Relaxed structures: Fm-3m Au(111) on P63/mmc Os(0001)

12 cells of Au(111) on 13 of Os(0001), with [1-21] along [7-5-20]; the film is strained by −2.3% and −2.3% in the plane and +3.1% along its normal. The learned potential PET-MAD placed the film on the substrate, for up to three pairs of terminations. DFT then relaxed up to 6 Å on each side of the interface, with the rest of the substrate held and the rest of the film rigid, and the same atoms of each slab alone.

The interface (Au60Os78), relaxed in r2SCAN+rVV10:
138
Lattice="-2.7285 9.4517 0 -6.8211 -7.0887 0 0 0 38.4" pbc="T T F"
Os -6.818 -5.511 7.654
Os -5.454 -3.148 7.654
Os -6.818 -0.785 7.654
Os -4.089 -0.785 7.654
Os -1.361 -0.785 7.654
Os -8.182 1.578 7.654
Os -5.454 1.578 7.654
Os -2.725 1.578 7.654
Os -6.818 3.941 7.654
Os -4.089 3.941 7.654
Os -1.361 3.941 7.654
Os -5.454 6.303 7.654
Os -2.725 6.303 7.654
Os -6.818 -3.937 9.741
Os -4.09 -3.937 9.741
Os -8.182 -1.574 9.741
Os -5.454 -1.574 9.741
Os -2.725 -1.574 9.741
Os -6.818 0.789 9.741
Os -4.09 0.789 9.741
Os -1.361 0.789 9.741
Os -8.182 3.152 9.741
Os -5.454 3.152 9.741
Os -2.725 3.152 9.741
Os -4.09 5.515 9.741
Os -2.725 7.878 9.741
Os -6.821 -5.513 11.921
Os -5.456 -3.15 11.921
Os -6.821 -0.787 11.921
Os -4.092 -0.787 11.921
Os -1.364 -0.787 11.921
Os -8.185 1.576 11.921
Os -5.456 1.576 11.921
Os -2.728 1.576 11.921
Os -6.821 3.938 11.921
Os -4.092 3.938 11.921
Os -1.364 3.938 11.921
Os -5.456 6.301 11.921
Os -2.728 6.301 11.921
Os -6.823 -3.928 14.122
Os -4.093 -3.928 14.118
Os -8.187 -1.563 14.118
Os -5.458 -1.567 14.118
Os -2.727 -1.566 14.123
Os -6.817 0.798 14.117
Os -4.09 0.796 14.123
Os -1.363 0.799 14.127
Os -8.183 3.163 14.121
Os -5.454 3.16 14.118
Os -2.73 3.161 14.124
Os -4.093 5.527 14.118
Os -2.727 7.889 14.121
Os -6.82 -5.513 16.275
Os -5.459 -3.16 16.265
Os -6.822 -0.786 16.259
Os -4.091 -0.795 16.266
Os -1.365 -0.782 16.275
Os -8.178 1.585 16.264
Os -5.446 1.579 16.267
Os -2.726 1.577 16.279
Os -6.81 3.94 16.267
Os -4.095 3.95 16.269
Os -1.373 3.941 16.267
Os -5.462 6.298 16.267
Os -2.737 6.312 16.265
Os -6.839 -3.932 18.336
Os -8.182 -1.564 18.317
Os -5.462 -1.572 18.321
Os -2.733 -1.567 18.347
Os -6.816 0.789 18.317
Os -4.085 0.776 18.338
Os -5.431 3.141 18.349
Os -8.175 3.152 18.34
Os -2.729 3.165 18.344
Os -2.717 7.899 18.335
Os -4.111 -3.94 18.354
Os -1.361 0.794 18.364
Os -4.086 5.546 18.352
Au -6.584 -6.719 20.805
Au -5.803 -3.832 20.848
Au -3.09 -3.062 20.774
Au -2.498 -0.279 20.793
Au -1.672 2.428 20.788
Au -6.618 3.606 20.782
Au -3.783 4.328 20.794
Au -7.876 -1.91 20.95
Au -5.18 -1.081 20.936
Au -4.543 1.673 20.859
Au -3.134 7.079 20.877
Au -7.246 0.83 20.954
Au -5.38 4.8 23.235
Au -5.38 -5.452 23.269
Au -7.419 -3.49 23.322
Au -4.686 -2.7 23.316
Au -1.984 -1.894 23.281
Au -4.009 0.087 23.32
Au -1.294 0.859 23.266
Au -8.805 1.259 23.338
Au -6.057 2.065 23.324
Au -3.325 2.841 23.275
Au -2.665 5.585 23.34
Au -6.739 -0.715 23.383
Au -6.955 -5.049 25.756
Au -4.226 -4.261 25.756
Au -6.273 -2.292 25.756
Au -3.544 -1.504 25.756
Au -0.816 -0.717 25.756
Au -8.319 -0.323 25.756
Au -5.591 0.465 25.756
Au -2.862 1.252 25.756
Au -7.637 2.434 25.756
Au -4.909 3.222 25.756
Au -2.18 4.009 25.756
Au -4.227 5.978 25.756
Au -6.494 -6.625 28.211
Au -5.811 -3.868 28.211
Au -3.083 -3.08 28.211
Au -7.858 -1.899 28.211
Au -5.129 -1.111 28.211
Au -2.401 -0.324 28.211
Au -7.176 0.858 28.211
Au -4.447 1.645 28.211
Au -1.719 2.433 28.211
Au -6.494 3.614 28.211
Au -3.765 4.402 28.211
Au -3.083 7.159 28.211
Au -5.357 -5.445 30.729
Au -7.403 -3.476 30.729
Au -4.675 -2.688 30.729
Au -1.946 -1.901 30.729
Au -6.721 -0.719 30.729
Au -3.992 0.068 30.729
Au -1.264 0.856 30.729
Au -8.767 1.25 30.729
Au -6.039 2.037 30.729
Au -3.31 2.825 30.729
Au -5.357 4.794 30.729
Au -2.628 5.582 30.729

The strained slab of Fm-3m Au(111) alone (Au60), relaxed in r2SCAN+rVV10:
60
Lattice="-2.7285 9.4517 0 -6.8211 -7.0887 0 0 0 23.04" pbc="T T F"
Au -6.567 -6.614 6.616
Au -5.885 -3.857 6.616
Au -3.156 -3.07 6.616
Au -7.931 -1.888 6.616
Au -5.203 -1.101 6.616
Au -2.474 -0.313 6.616
Au -7.249 0.868 6.616
Au -4.521 1.656 6.616
Au -1.792 2.444 6.616
Au -6.567 3.625 6.616
Au -3.838 4.413 6.616
Au -3.156 7.17 6.616
Au -5.415 -5.436 9.104
Au -7.462 -3.467 9.104
Au -4.733 -2.68 9.104
Au -2.005 -1.892 9.104
Au -6.779 -0.711 9.104
Au -4.051 0.077 9.104
Au -1.323 0.865 9.104
Au -8.826 1.259 9.104
Au -6.097 2.046 9.104
Au -3.369 2.834 9.104
Au -5.415 4.803 9.104
Au -2.687 5.591 9.104
Au -6.98 -5.042 11.524
Au -4.252 -4.254 11.524
Au -6.298 -2.285 11.524
Au -3.57 -1.497 11.524
Au -0.841 -0.71 11.524
Au -8.344 -0.316 11.524
Au -5.616 0.472 11.524
Au -2.887 1.259 11.524
Au -7.662 2.441 11.524
Au -4.934 3.229 11.524
Au -2.205 4.016 11.524
Au -4.252 5.985 11.524
Au -6.519 -6.618 13.979
Au -5.837 -3.861 13.979
Au -3.108 -3.074 13.979
Au -7.883 -1.892 13.979
Au -5.154 -1.104 13.979
Au -2.426 -0.317 13.979
Au -7.201 0.865 13.979
Au -4.472 1.652 13.979
Au -1.744 2.44 13.979
Au -6.519 3.621 13.979
Au -3.79 4.409 13.979
Au -3.108 7.166 13.979
Au -5.382 -5.438 16.496
Au -7.428 -3.469 16.496
Au -4.7 -2.682 16.496
Au -1.971 -1.894 16.496
Au -6.746 -0.712 16.496
Au -4.018 0.075 16.496
Au -1.289 0.863 16.496
Au -8.792 1.257 16.496
Au -6.064 2.044 16.496
Au -3.335 2.832 16.496
Au -5.382 4.801 16.496
Au -2.653 5.589 16.496
